Relaxed point defects in In2S2Se (Cc)

Each is one defect in a periodic cell, named by the atoms that it adds and removes. Nearby atoms may have rearranged, and its site needn't be the most stable one. Unless it was free, the lattice is the bulk crystal's, which may come from another functional.

As in place of one Se atom (AsIn20S20Se9, charge +1), loosely relaxed in r2SCAN+rVV10:
50
Lattice="-4.095 7.0549 6.1833 -12.1114 0 -0.0057 1.9607 -10.5823 6.1861" pbc="T T T"
In -3.982 0.502 0.478
S -10.177 -0.39 0.577
Se -2.103 -2.808 2.5
S -9.952 -2.992 3.033
S -3.777 0.467 2.99
In -3.958 2.993 2.986
As -7.979 1.338 3.321
In -0.028 -4.066 3.45
In -9.995 -0.43 3.376
In -4.09 -4.042 3.515
S -6.26 -2.898 3.484
S -12.32 0.486 3.557
In -12.086 2.938 3.572
In -6.001 -0.394 3.728
S -8.195 2.333 5.407
In -6.143 3.91 5.85
Se -10.078 -8.003 5.925
Se -3.865 2.664 5.851
S -5.896 -7.582 6.049
S -12.012 -3.972 5.962
Se -10.09 6.111 5.961
In -0.081 -6.505 6.122
Se -3.959 -4.47 6.112
S -11.941 3.125 6.087
S -5.933 6.456 6.074
In -6.137 -3.003 6.23
Se -10.142 -1.05 6.19
In -12.194 0.6 6.247
S -5.768 -0.523 6.251
S -2.265 -7.639 6.483
S -8.338 -4.093 6.52
In -8.086 -6.548 6.606
S -2.305 -0.5 6.567
In -1.966 -2.916 6.737
In -14.091 4.201 6.716
In -8.034 0.278 6.781
Se -12.003 -6.091 8.975
S -7.953 -6.612 9.121
Se -6.04 -2.595 9.104
Se -12.118 1.035 9.118
In -8.138 -4.108 9.236
S -1.801 -3.013 9.229
S -7.966 0.563 9.228
In -14.226 -0.487 9.288
S -4.204 -6.425 9.402
S -10.382 -2.971 9.454
S -4.356 0.538 9.599
In -10.167 -0.503 9.692
In -3.997 -3.996 9.771
In -10.269 -3.014 11.992

As in place of one Se atom (AsIn20S20Se9, charge +3), loosely relaxed in r2SCAN+rVV10:
50
Lattice="-4.095 7.0549 6.1833 -12.1114 0 -0.0057 1.9607 -10.5823 6.1861" pbc="T T T"
S -10.181 -0.353 0.566
Se -2.134 -2.791 2.571
S -3.747 0.605 2.813
S -9.916 -2.901 3.012
In -4.047 3.148 2.969
In -10.165 -0.339 3.348
In 0.023 -3.987 3.47
S -6.167 -3.066 3.516
As -8.414 1.875 3.496
In -12.295 2.768 3.531
In -3.96 -4.265 3.565
S -12.534 0.347 3.57
In -5.321 -0.826 3.804
S -8.384 2.581 5.675
Se -3.934 2.707 5.789
Se -10.021 6.057 5.797
Se -10.139 -8.027 5.93
In -6.176 4.008 5.917
S -5.825 -7.667 6.039
S -11.946 -3.919 5.975
S -12.015 3.093 6.026
In -0.079 -6.436 6.095
Se -10.188 -1.053 6.128
S -5.894 6.537 6.103
Se -3.896 -4.511 6.172
S -5.875 -0.523 6.163
In -6.07 -3.072 6.345
In -12.266 0.581 6.276
In -2.015 -9.976 6.457
S -2.293 -7.545 6.456
In -8.044 -6.721 6.532
S -2.378 -0.505 6.593
S -8.235 -4.258 6.729
In -8.15 0.331 6.702
In -14.136 4.215 6.697
In -1.912 -2.902 6.751
Se -12 -6.048 8.953
S -7.967 -7.074 9.085
Se -5.893 -2.477 9.112
S -1.694 -2.984 9.24
S -7.919 0.394 9.166
Se -12.117 1.033 9.151
In -8 -3.97 9.305
In -14.25 -0.475 9.308
S -4.304 -6.339 9.434
S -10.334 -3.004 9.392
S -4.351 0.622 9.585
In -10.175 -0.538 9.666
In -3.876 -3.947 9.803
In -10.274 -3.087 11.916

As in place of one Se atom (AsIn20S20Se9, charge +2, atomic moments summing to 0.6 μB), loosely relaxed in r2SCAN+rVV10:
50
Lattice="-4.095 7.0549 6.1833 -12.1114 0 -0.0057 1.9607 -10.5823 6.1861" pbc="T T T"
S -10.163 -0.401 0.574
Se -2.111 -2.787 2.514
S -3.727 0.489 2.939
S -9.96 -2.996 3.021
In -3.935 3.019 2.981
In -10.159 -0.448 3.289
In -0.042 -4.078 3.445
In -4.131 -3.996 3.511
S -6.306 -2.816 3.487
S -12.422 0.499 3.546
As -8.049 1.351 3.534
In -12.091 2.943 3.568
In -5.875 -0.347 3.755
S -8.238 2.415 5.542
Se -3.86 2.654 5.837
Se -10.082 -8.023 5.917
S -12.004 -3.963 5.95
In -6.105 3.948 5.9
Se -10.066 6.085 5.931
S -5.913 6.486 6.039
S -5.879 -7.628 6.086
In -0.069 -6.496 6.106
Se -3.987 -4.456 6.101
Se -10.106 -1.02 6.08
S -11.922 3.119 6.085
In -6.151 -2.98 6.242
S -5.768 -0.482 6.264
In -12.205 0.598 6.251
S -2.265 -7.608 6.485
S -8.331 -4.122 6.545
In -2.011 -10.051 6.598
In -8.082 -6.579 6.576
S -2.31 -0.505 6.573
In -1.966 -2.925 6.722
In -14.079 4.174 6.708
In -8.034 0.292 6.831
Se -11.982 -6.063 8.97
S -7.904 -6.721 9.097
Se -6.041 -2.599 9.104
Se -12.1 1.001 9.112
In -8.103 -4.164 9.244
S -1.803 -3.045 9.21
In -14.232 -0.512 9.29
S -7.972 0.597 9.26
S -4.231 -6.492 9.438
S -10.351 -2.982 9.426
S -4.358 0.53 9.594
In -4.002 -4.03 9.729
In -10.146 -0.518 9.729
In -10.255 -3.051 11.955

As in place of one Se atom (AsIn40S40Se19, charge -1), relaxed in r2SCAN+rVV10:
100
Lattice="-2.1343 3.5274 12.3694 0 -14.1097 0 14.0721 -3.5274 6.1918" pbc="T T T"
As 4.082 -13.013 2.891
S 2.19 -10.096 2.931
Se 4.129 -6.132 2.855
S 2.21 -3.045 2.93
In 2.04 -0.482 3.029
In 1.967 -7.579 3.067
S 5.83 -10.061 3.444
S -0.247 -6.508 3.439
S 5.831 -3.008 3.448
In 5.973 -14.624 3.472
In 0.041 -11.172 3.514
In 6.114 -7.621 3.521
In 0.06 -4.065 3.512
S -0.238 0.504 3.456
Se 2.072 -7.96 5.932
S 6.213 -14.56 6.03
Se 8.124 -11.504 5.959
S 0.173 -11.028 6.034
S 12.272 -11.03 6.044
S 6.227 -7.502 6.04
Se 8.125 -4.444 5.961
S 0.16 -3.968 6.036
S 12.276 -3.968 6.044
Se 2.058 -0.945 6.011
In 5.982 -2.955 6.14
In 12.043 -13.554 6.176
In 5.98 -10.029 6.174
In -0.072 -6.494 6.165
In 12.046 -6.494 6.177
In -0.056 0.55 6.165
S 9.825 -14.617 6.535
S 9.823 -7.56 6.533
S 3.768 -4.034 6.526
In 4.037 -13.535 6.59
S 3.764 -11.083 6.552
In 10.097 -10.002 6.61
In 4.052 -6.472 6.6
In 10.098 -2.951 6.612
Se 12.139 -13.188 9.046
Se 6.088 -9.653 9.028
Se 0.026 -6.135 9.016
Se 12.129 -6.122 9.047
Se 6.084 -2.598 9.047
Se 0.016 0.938 9.044
S 10.233 -10.117 9.13
S 4.173 -6.59 9.115
S 10.22 -3.063 9.133
S 4.174 0.469 9.122
In 9.993 -14.65 9.264
In 3.928 -11.116 9.291
In 9.995 -7.597 9.264
In 3.943 -4.072 9.252
S 7.779 -13.582 9.629
S 7.774 -6.541 9.631
S 1.725 -3.015 9.625
In 8.057 -11.138 9.712
S 1.724 -10.059 9.709
In 2.004 -7.637 9.699
In 8.052 -4.097 9.708
In 2.004 -0.566 9.671
Se 4.063 -11.495 12.102
Se -2.013 -7.953 12.119
Se 10.092 -7.97 12.136
Se 4.04 -4.43 12.13
Se -2.026 -0.908 12.127
Se 10.092 -0.92 12.131
S 8.216 -11.033 12.229
S 2.136 -7.401 12.18
S 8.184 -3.989 12.229
S 2.121 -0.448 12.198
In 1.89 -2.96 12.348
In 7.956 -13.548 12.359
In 7.938 -6.511 12.365
S -0.336 -11.096 12.633
In 1.939 -9.973 12.586
S 11.782 -11.097 12.708
S 5.733 -7.593 12.725
S -0.339 -4.002 12.712
S 11.784 -4.029 12.728
S 5.738 -0.501 12.716
In 12.073 -13.536 12.792
In 6.029 -10.042 12.838
In 12.065 -6.466 12.801
In -0.035 -6.444 12.778
In 6.017 -2.94 12.794
In -0.043 0.606 12.782
Se 8.048 -13.183 15.231
Se 8.031 -6.139 15.235
S 12.196 -13.647 15.312
S 6.127 -10.149 15.345
S 12.19 -6.589 15.322
S 6.146 -3.055 15.316
In 11.959 -11.125 15.443
In 5.9 -7.641 15.453
In 11.958 -4.062 15.459
In 5.896 -0.533 15.451
S 9.742 -10.059 15.812
S 9.735 -3 15.813
In 10.02 -7.616 15.894
In 10.026 -0.562 15.895

As in place of one Se atom (AsIn40S40Se19, atomic moments summing to 0.5 μB), relaxed in r2SCAN+rVV10:
100
Lattice="-2.1343 3.5274 12.3694 0 -14.1097 0 14.0721 -3.5274 6.1918" pbc="T T T"
As 4.081 -13.146 2.694
S 2.218 -10.141 2.943
Se 4.127 -6.151 2.873
S 2.21 -3.038 2.994
In 1.977 -7.611 3.09
In 1.997 -0.506 3.226
In 6.051 -14.619 3.516
In 0.046 -11.17 3.539
S 5.828 -10.122 3.454
In 6.101 -7.665 3.509
S -0.234 -6.532 3.455
In 0.049 -4.087 3.535
S 5.833 -2.983 3.457
S -0.262 0.5 3.508
Se 8.152 -11.517 5.965
Se 2.079 -7.97 5.957
S 6.232 -7.538 6.022
Se 8.132 -4.456 5.955
S 6.235 -14.554 6.052
S 0.177 -11.022 6.056
S 12.292 -11.033 6.064
S 0.167 -3.977 6.051
S 12.285 -3.973 6.063
Se 2.051 -0.933 6.056
In 12.049 -13.557 6.19
In 6.004 -10.059 6.186
In -0.075 -6.501 6.173
In 12.054 -6.497 6.205
In 5.999 -2.966 6.162
In -0.078 0.569 6.228
S 3.786 -11.138 6.53
S 3.78 -4.034 6.528
S 9.832 -14.621 6.554
In 10.119 -10.007 6.631
S 9.837 -7.567 6.56
In 4.074 -6.474 6.588
In 10.104 -2.956 6.623
In 4.067 -13.581 6.684
Se 6.093 -9.657 9.034
Se 0.002 -6.103 9.024
Se 6.088 -2.594 9.041
Se 12.149 -13.191 9.059
S 10.241 -10.12 9.15
S 4.198 -6.583 9.108
Se 12.138 -6.123 9.066
S 10.229 -3.071 9.142
Se 0.026 0.948 9.089
S 4.184 0.468 9.192
In 10.004 -14.659 9.281
In 3.95 -11.119 9.265
In 10.004 -7.598 9.287
In 3.948 -4.064 9.257
S 7.788 -13.591 9.646
S 1.729 -10.023 9.574
In 2.005 -7.572 9.64
S 7.784 -6.538 9.649
S 1.731 -3.003 9.642
In 8.071 -11.151 9.719
In 8.058 -4.094 9.718
In 2.001 -0.559 9.74
Se 4.025 -11.477 12.126
Se -2.018 -7.977 12.129
Se 4.04 -4.446 12.13
Se 10.096 -0.929 12.144
S 8.19 -11.04 12.233
In 1.897 -9.958 12.237
Se 10.097 -7.968 12.156
S 2.13 -7.433 12.15
S 8.185 -3.98 12.234
Se -1.995 -0.891 12.166
S 2.131 -0.452 12.256
In 7.956 -13.563 12.376
In 7.95 -6.503 12.377
In 1.897 -2.976 12.37
S 11.782 -11.1 12.729
S 5.737 -7.579 12.735
S -0.326 -4.03 12.736
S 5.734 -0.508 12.733
In 12.066 -13.539 12.814
S -0.275 -11.056 12.754
In 6.022 -10.018 12.829
In -0.05 -6.472 12.788
In 12.074 -6.475 12.832
S 11.782 -4.034 12.773
In 6.013 -2.951 12.802
In -0.02 0.609 12.854
Se 8.047 -13.195 15.24
Se 8.047 -6.124 15.247
S 12.191 -13.65 15.332
S 6.163 -10.149 15.34
S 6.127 -3.078 15.316
S 12.2 -6.589 15.352
In 11.95 -11.127 15.457
In 5.933 -7.637 15.463
In 11.965 -4.068 15.493
In 5.894 -0.548 15.462
S 9.741 -10.055 15.83
S 9.743 -3.014 15.849
In 10.027 -7.614 15.917
In 10.023 -0.572 15.915
